Relaxed structures: NiV2F12

One point defect at a time was put into NiV2F12: F vacancy (site 3 of 6); V vacancy; Ni-on-V antisite. The perfect cell has 45 atoms. Its lattice was held, and the atoms relaxed.

NiV2F12 (P-1), spin-polarized, relaxed in rVV10:
{"group": "P-1", "cell": {"a": 4.876, "b": 5.223, "c": 8.588, "alpha": 74.29, "beta": 89.67, "gamma": 62.69}, "sites": [["F", "2i", 0.0057, 0.7352, 0.869], ["F", "2i", 0.0246, 0.271, 0.4319], ["F", "2i", 0.0715, 0.2633, 0.8053], ["F", "2i", 0.4375, 0.742, 0.7062], ["F", "2i", 0.4584, 0.7405, 0.0656], ["F", "2i", 0.4822, 0.7354, 0.3622], ["Ni", "1a", 0, 0, 0], ["V", "2i", 0.2624, 0.5108, 0.7368]]}

A neutral V vacancy in NiV2F12 (P-1), 45-atom cell, spin-polarized, relaxed in r2SCAN+rVV10:
44
Lattice="7.1363 4.5938 -0.0352 7.2278 -4.5771 0.0097 2.298 2.0157 -8.0503" pbc="T T T"
F 3.864 1.044 -7.533
F 8.676 1.019 -7.527
F 13.396 0.997 -7.519
F 12.464 3.608 -7.071
F 10.138 -1.002 -7.019
F 7.636 3.577 -6.999
F 6.121 1.345 -6.489
F 10.944 1.352 -6.547
F 8.496 5.867 -6.544
V 4.632 0.367 -5.953
V 9.442 0.376 -5.96
V 14.232 0.372 -5.904
F 8.063 -0.603 -5.703
F 10.394 3.968 -5.743
F 12.829 -0.56 -5.617
F 13.671 1.807 -5.182
F 3.981 1.733 -5.142
F 8.825 1.752 -5.141
F 5.526 -0.191 -4.615
F 10.337 -0.187 -4.622
F 7.885 4.384 -4.569
F 8.777 -2.324 -3.482
F 6.42 2.258 -3.518
F 11.763 1.754 -3.411
F 7.825 0.237 -2.908
F 3.085 0.3 -2.949
F 12.699 0.29 -2.695
F 11.04 -1.921 -2.375
F 5.645 -1.628 -2.403
F 8.675 2.569 -2.35
V 2.44 1.669 -2.151
V 7.247 1.658 -2.152
F 0.968 0.68 -1.6
F 5.731 0.794 -1.566
F 10.356 0.603 -1.541
F 8.927 -1.564 -1.058
F 6.593 3.021 -1.071
F 4.18 -1.406 -1.041
F 12.841 0.908 -0.576
F 7.974 0.977 -0.502
F 3.186 1.068 -0.543
Ni 9.601 0.014 -0.087
Ni 14.325 0.052 -0.075
Ni 4.764 0 -0.042

A neutral V vacancy in NiV2F12 (P-1), 45-atom cell, spin-polarized, relaxed in rVV10:
44
Lattice="7.2678 4.6489 -0.0232 7.3617 -4.633 0.0067 2.3351 2.0259 -8.1968" pbc="T T T"
F 3.918 1.042 -7.657
F 8.818 1.028 -7.653
F 13.661 0.996 -7.646
F 12.68 3.642 -7.172
F 10.297 -1.031 -7.148
F 7.764 3.59 -7.126
F 8.654 5.926 -6.659
F 11.123 1.34 -6.649
F 6.222 1.369 -6.613
V 4.702 0.37 -6.055
V 9.605 0.37 -6.053
V 14.481 0.365 -6.019
F 8.198 -0.617 -5.797
F 10.59 4.003 -5.796
F 13.061 -0.577 -5.704
F 13.932 1.82 -5.27
F 4.05 1.759 -5.231
F 8.984 1.764 -5.216
F 5.641 -0.175 -4.712
F 10.505 -0.225 -4.701
F 8.035 4.419 -4.675
F 8.923 -2.353 -3.526
F 11.992 1.718 -3.495
F 6.518 2.268 -3.55
F 3.125 0.299 -2.988
F 7.967 0.233 -2.941
F 13.014 0.248 -2.807
F 5.768 -1.639 -2.549
F 11.23 -1.94 -2.429
F 8.818 2.613 -2.41
V 2.479 1.695 -2.18
V 7.384 1.675 -2.17
F 0.992 0.681 -1.607
F 5.831 0.785 -1.577
F 10.574 0.63 -1.537
F 9.101 -1.588 -1.056
F 6.706 3.061 -1.078
F 4.28 -1.424 -1.036
F 13.089 0.917 -0.627
F 8.114 1.011 -0.508
F 3.258 1.078 -0.545
Ni 9.776 0.025 -0.065
Ni 14.571 0.056 -0.064
Ni 4.844 -0.015 -0.043

A neutral Ni-on-V antisite in NiV2F12 (P-1), 45-atom cell, spin-polarized, relaxed in r2SCAN+rVV10:
45
Lattice="7.1363 4.5938 -0.0352 7.2278 -4.5771 0.0097 2.298 2.0157 -8.0503" pbc="T T T"
F 13.452 0.99 -7.554
F 3.844 1.015 -7.528
F 8.668 1.03 -7.524
F 10.12 -1.008 -7.013
F 7.651 3.544 -7.034
F 12.465 3.583 -7.04
F 10.945 1.322 -6.555
F 6.114 1.321 -6.511
F 8.477 5.875 -6.529
V 4.628 0.351 -5.934
V 9.463 0.379 -5.932
V 14.198 0.357 -5.938
F 8.069 -0.583 -5.683
F 5.586 3.962 -5.712
F 10.39 3.958 -5.733
F 13.582 1.747 -5.178
F 3.98 1.729 -5.144
F 8.845 1.763 -5.138
F 5.517 -0.189 -4.589
F 10.344 -0.2 -4.601
F 7.86 4.359 -4.611
F 8.792 -2.339 -3.501
F 6.361 2.253 -3.507
F 11.244 2.243 -3.434
F 3.062 0.281 -2.95
F 7.868 0.298 -2.948
F 12.698 0.335 -2.848
F 3.828 2.619 -2.388
F 8.612 2.659 -2.381
F 6.27 -1.956 -2.273
V 2.432 1.66 -2.16
V 7.236 1.678 -2.157
Ni 12.014 1.673 -1.999
F 0.964 0.702 -1.567
F 5.743 0.728 -1.587
F 10.498 0.674 -1.622
F 8.987 -1.546 -1.07
F 6.543 3.032 -1.063
F 4.128 -1.533 -1.004
F 3.217 1.008 -0.554
F 8.005 1.018 -0.558
F 12.756 1.046 -0.434
Ni 4.784 -0.031 -0.05
Ni 9.616 0.026 -0.074
Ni 14.323 0.037 -0.051

A neutral Ni-on-V antisite in NiV2F12 (P-1), 45-atom cell, spin-polarized, relaxed in rVV10:
45
Lattice="7.2678 4.6489 -0.0232 7.3617 -4.633 0.0067 2.3351 2.0259 -8.1968" pbc="T T T"
F 3.912 1.013 -7.661
F 8.824 1.028 -7.658
F 13.697 0.994 -7.682
F 7.785 3.577 -7.156
F 12.689 3.611 -7.162
F 10.302 -1.036 -7.139
F 11.139 1.327 -6.671
F 6.223 1.327 -6.631
F 8.631 5.937 -6.637
V 4.711 0.344 -6.044
V 9.632 0.372 -6.042
V 14.458 0.351 -6.043
F 8.218 -0.603 -5.774
F 5.691 4.001 -5.795
F 10.586 3.991 -5.812
F 13.84 1.762 -5.263
F 4.063 1.742 -5.235
F 9.013 1.778 -5.23
F 5.622 -0.211 -4.685
F 10.533 -0.215 -4.693
F 8.003 4.399 -4.695
F 6.467 2.278 -3.551
F 8.944 -2.367 -3.548
F 11.438 2.27 -3.486
F 3.101 0.274 -3.002
F 7.999 0.294 -2.998
F 12.929 0.319 -2.897
F 3.889 2.647 -2.442
F 8.762 2.688 -2.434
F 6.392 -1.974 -2.326
V 2.475 1.676 -2.192
V 7.367 1.694 -2.188
Ni 12.239 1.689 -2.028
F 0.977 0.707 -1.588
F 5.848 0.73 -1.605
F 10.686 0.675 -1.643
F 9.156 -1.564 -1.083
F 6.665 3.068 -1.072
F 4.201 -1.549 -1.02
F 3.275 1.019 -0.564
F 8.156 1.028 -0.568
F 12.998 1.054 -0.43
Ni 9.794 0.026 -0.068
Ni 4.872 -0.03 -0.046
Ni 14.589 0.034 -0.039
